Relaxed point defects in N5Ti3Sc3 (C2/m)

Each is one defect in a periodic cell, named by the atoms that it adds and removes. Nearby atoms may have rearranged, and its site needn't be the most stable one. Unless it was free, the lattice is the bulk crystal's, which may come from another functional.

O in place of one N atom (N29OSc18Ti18), relaxed in r2SCAN:
66
Lattice="0 9.2555 0 8.0157 -4.6277 0.0007 1.7803 0 -10.0946" pbc="T T T"
N 7.122 0 -10.092
Ti 8.96 -3.185 -8.844
Ti 6.291 -1.447 -8.844
Ti 3.45 0 -8.839
Ti 8.796 0 -8.841
Ti 6.291 1.447 -8.844
Ti 3.622 3.184 -8.847
Ti 8.96 3.185 -8.844
Ti 6.123 4.628 -8.844
Ti 3.622 6.071 -8.847
N 8.021 -1.539 -7.696
N 5.346 0 -7.697
N 2.671 1.546 -7.701
N 8.021 1.539 -7.696
N 5.346 3.082 -7.71
N 2.665 4.628 -7.701
N 8.014 4.628 -7.709
N 5.346 6.173 -7.71
N 2.671 7.709 -7.701
Sc 7.124 -3.082 -6.362
Sc 4.452 -1.544 -6.363
Sc 4.452 1.544 -6.363
Sc 1.793 3.061 -6.394
Sc 7.124 3.082 -6.362
Sc 1.793 6.195 -6.394
Sc 1.785 0 -6.309
Sc 7.104 0 -6.335
Sc 4.456 4.628 -6.311
N 6.247 -1.535 -5.046
N 3.562 0 -5.047
N 6.247 1.535 -5.046
N 0.89 1.558 -5.047
N 3.549 3.093 -5.048
O 0.89 4.628 -5.047
N 6.234 4.628 -5.047
N 3.549 6.163 -5.048
N 0.89 7.698 -5.047
Sc 5.34 0 -3.783
Sc 2.692 4.628 -3.759
Sc 8.011 4.628 -3.785
Sc 8.003 -1.567 -3.7
Sc 2.672 1.546 -3.732
Sc 8.003 1.567 -3.7
Sc 5.344 3.084 -3.731
Sc 5.344 6.172 -3.731
Sc 2.672 7.71 -3.732
N 7.125 -3.082 -2.393
N 4.45 -1.546 -2.384
N 1.782 0 -2.385
N 7.131 0 -2.393
N 4.45 1.546 -2.384
N 1.775 3.089 -2.398
N 7.125 3.082 -2.393
N 4.45 4.628 -2.397
N 1.775 6.167 -2.398
Ti 3.673 0 -1.25
Ti 3.505 3.18 -1.25
Ti 1 4.628 -1.253
Ti 6.346 4.628 -1.255
Ti 3.505 6.075 -1.25
Ti 6.174 -1.444 -1.247
Ti 0.836 1.443 -1.25
Ti 6.174 1.444 -1.247
Ti 0.836 7.813 -1.25
N 0 0 0
N 2.674 4.628 -0.002
